Relaxed structures: Fm-3m Pt(100) on P213 ZrOS(100)

4 cells of Pt(100) on 1 of ZrOS(100), with [01-1] along [010]; the film is strained by +2.6% and +2.6% in the plane and −4.4% along its normal. The learned potential PET-MAD placed the film on the substrate, for up to three pairs of terminations. DFT then relaxed up to 6 Å on each side of the interface, with the rest of the substrate held and the rest of the film rigid, and the same atoms of each slab alone.

The interface (O14Pt24S14Zr14), relaxed in r2SCAN+rVV10:
66
Lattice="5.708 0 0 0 5.708 0 0 0 43.2" pbc="T T F"
S 2.578 2.355 6.559
O 5.412 3.293 6.717
Zr 1.189 4.28 7.402
Zr 4.662 1.896 7.95
O 0.548 0.471 8.221
S 3.433 5.222 8.473
O 3.439 2.306 9.571
S 0.511 3.268 9.561
Zr 1.829 0.99 9.856
Zr 3.849 3.899 10.833
O 2.299 5.192 11.237
S 5.26 0.463 11.311
S 2.381 2.381 12.279
O 5.168 3.394 12.346
Zr 1.022 4.686 12.829
Zr 4.686 1.832 13.638
O 0.54 0.54 14.12
S 3.327 5.235 14.187
S 0.473 3.327 15.133
O 3.394 2.314 15.2
Zr 1.832 1.022 15.683
Zr 3.876 3.876 16.492
S 5.235 0.473 17.041
O 2.314 5.168 16.974
S 2.381 2.381 17.987
O 5.168 3.394 18.054
Zr 1.022 4.686 18.537
Zr 4.686 1.832 19.346
O 0.54 0.54 19.828
S 3.327 5.235 19.895
S 0.471 3.328 20.847
O 3.386 2.323 20.907
Zr 1.83 1.021 21.387
Zr 3.872 3.878 22.2
S 5.22 0.48 22.691
O 2.31 5.16 22.675
S 2.378 2.368 23.728
O 5.156 3.412 23.804
Zr 1.004 4.681 24.232
Zr 4.651 1.839 25.023
O 0.472 0.585 25.323
S 3.285 5.174 25.543
Pt 3.44 3.537 27.118
Pt 0.528 3.618 27.122
Pt 0.53 0.876 27.322
Pt 3.279 0.885 27.325
Pt 1.919 2.248 29.208
Pt 4.761 2.23 29.196
Pt 1.909 5.032 29.18
Pt 4.781 5.048 29.164
Pt 0.481 0.793 31.08
Pt 3.337 0.776 31.078
Pt 0.479 3.649 31.085
Pt 3.346 3.644 31.081
Pt 1.912 2.22 32.939
Pt 4.766 2.22 32.939
Pt 1.912 5.074 32.939
Pt 4.766 5.074 32.939
Pt 0.487 0.792 34.817
Pt 3.341 0.792 34.817
Pt 0.487 3.646 34.817
Pt 3.341 3.646 34.817
Pt 1.915 2.221 36.647
Pt 4.769 2.221 36.647
Pt 1.915 5.075 36.647
Pt 4.769 5.075 36.647

The strained slab of Fm-3m Pt(100) alone (Pt24), relaxed in r2SCAN+rVV10:
24
Lattice="5.708 0 0 0 5.708 0 0 0 22.4" pbc="T T F"
Pt 0.471 0.795 6.567
Pt 3.325 0.795 6.567
Pt 0.471 3.65 6.567
Pt 3.325 3.65 6.566
Pt 1.898 2.222 8.406
Pt 4.751 2.222 8.405
Pt 1.897 5.076 8.406
Pt 4.752 5.076 8.406
Pt 0.469 0.795 10.27
Pt 3.324 0.795 10.27
Pt 0.469 3.648 10.27
Pt 3.324 3.649 10.27
Pt 1.896 2.221 12.139
Pt 4.75 2.221 12.139
Pt 1.896 5.075 12.139
Pt 4.75 5.075 12.139
Pt 0.472 0.794 14.016
Pt 3.326 0.794 14.016
Pt 0.472 3.648 14.016
Pt 3.326 3.648 14.016
Pt 1.9 2.223 15.847
Pt 4.754 2.223 15.847
Pt 1.9 5.077 15.847
Pt 4.754 5.077 15.847

The interface (O14Pt24S14Zr14), relaxed in r2SCAN+rVV10:
66
Lattice="5.708 0 0 0 5.708 0 0 0 44.8" pbc="T T F"
S 5.55 0.614 6.882
O 5.296 3.346 7.9
Zr 0.767 4.808 8.433
Zr 4.797 1.88 9.06
S 3.228 5.301 9.413
O 0.475 0.588 9.789
O 3.336 2.386 10.532
S 0.463 3.357 10.693
Zr 1.879 1.055 11.185
Zr 3.884 3.859 11.926
O 2.33 5.158 12.409
S 5.209 0.477 12.526
S 2.381 2.381 13.442
O 5.168 3.394 13.509
Zr 1.022 4.686 13.992
Zr 4.686 1.832 14.801
O 0.54 0.54 15.283
S 3.327 5.235 15.351
S 0.473 3.327 16.296
O 3.394 2.314 16.363
Zr 1.832 1.022 16.846
Zr 3.876 3.876 17.655
O 2.314 5.168 18.137
S 5.235 0.473 18.204
S 2.381 2.381 19.15
O 5.168 3.394 19.217
Zr 1.022 4.686 19.7
Zr 4.686 1.832 20.509
O 0.54 0.54 20.991
S 3.327 5.235 21.059
S 0.474 3.329 22.028
O 3.374 2.324 22.057
Zr 1.829 1.019 22.557
Zr 3.862 3.861 23.36
S 5.205 0.489 23.823
O 2.353 5.17 23.854
S 2.389 2.333 24.928
O 5.085 3.451 25
Zr 0.975 4.638 25.286
Zr 4.786 1.873 26.309
O 0.38 0.426 26.485
S 2.583 4.633 27.345
Pt 0.883 3.288 28.29
Pt 3.751 0.502 28.535
Pt 3.873 3.211 28.503
Pt 0.972 0.459 28.556
Pt 5.204 1.888 30.364
Pt 2.29 1.906 30.498
Pt 2.279 4.733 30.529
Pt 5.179 4.731 30.488
Pt 3.733 3.305 32.335
Pt 0.862 0.478 32.381
Pt 3.749 0.474 32.369
Pt 0.856 3.304 32.385
Pt 2.304 1.889 34.229
Pt 5.159 1.889 34.229
Pt 2.304 4.743 34.229
Pt 5.159 4.743 34.229
Pt 0.88 0.462 36.106
Pt 3.734 0.462 36.106
Pt 0.88 3.316 36.106
Pt 3.734 3.316 36.106
Pt 2.308 1.891 37.937
Pt 5.162 1.891 37.937
Pt 2.308 4.745 37.937
Pt 5.162 4.745 37.937

The interface (O14Pt24S14Zr14), relaxed in r2SCAN+rVV10:
66
Lattice="5.708 0 0 0 5.708 0 0 0 43.2" pbc="T T F"
O 0.837 0.576 6.8
S 3.427 5.129 6.898
Zr 4.854 1.415 6.968
O 3.295 2.33 7.949
S 0.43 3.29 7.905
Zr 1.885 0.961 8.438
Zr 3.895 3.849 9.213
S 5.213 0.503 9.663
O 2.337 5.128 9.738
S 2.393 2.365 10.759
O 5.17 3.416 10.807
Zr 1.05 4.66 11.276
Zr 4.686 1.832 12.065
O 0.54 0.54 12.547
S 3.327 5.235 12.614
O 3.394 2.314 13.627
S 0.473 3.327 13.56
Zr 1.832 1.022 14.109
Zr 3.876 3.876 14.919
O 2.314 5.168 15.401
S 5.235 0.473 15.468
S 2.381 2.381 16.414
O 5.168 3.394 16.481
Zr 1.022 4.686 16.963
Zr 4.686 1.832 17.773
O 0.54 0.54 18.255
S 3.327 5.235 18.322
O 3.394 2.314 19.335
S 0.473 3.327 19.268
Zr 1.832 1.022 19.817
Zr 3.893 3.885 20.623
S 5.224 0.467 21.118
O 2.343 5.181 21.136
S 2.354 2.381 22.137
O 5.167 3.42 22.194
Zr 1.015 4.699 22.649
Zr 4.61 1.875 23.494
O 0.434 0.572 23.82
S 3.336 5.19 24.238
O 3.437 2.368 25.006
S 0.478 3.463 25.015
Zr 1.808 1.205 25.173
Pt 3.43 5.275 26.817
Pt 0.516 5.239 26.992
Pt 3.445 2.541 27.086
Pt 0.415 2.362 27.156
Pt 1.933 0.939 28.924
Pt 4.75 0.924 28.97
Pt 1.938 3.844 28.976
Pt 4.716 3.864 29.034
Pt 0.474 2.384 30.843
Pt 3.313 2.378 30.863
Pt 0.484 5.246 30.853
Pt 3.312 5.268 30.884
Pt 1.896 0.966 32.72
Pt 4.75 0.966 32.72
Pt 1.896 3.82 32.72
Pt 4.75 3.82 32.72
Pt 0.472 2.393 34.598
Pt 3.326 2.393 34.598
Pt 0.472 5.247 34.598
Pt 3.326 5.247 34.598
Pt 1.9 0.968 36.428
Pt 4.754 0.968 36.428
Pt 1.9 3.822 36.428
Pt 4.754 3.822 36.428
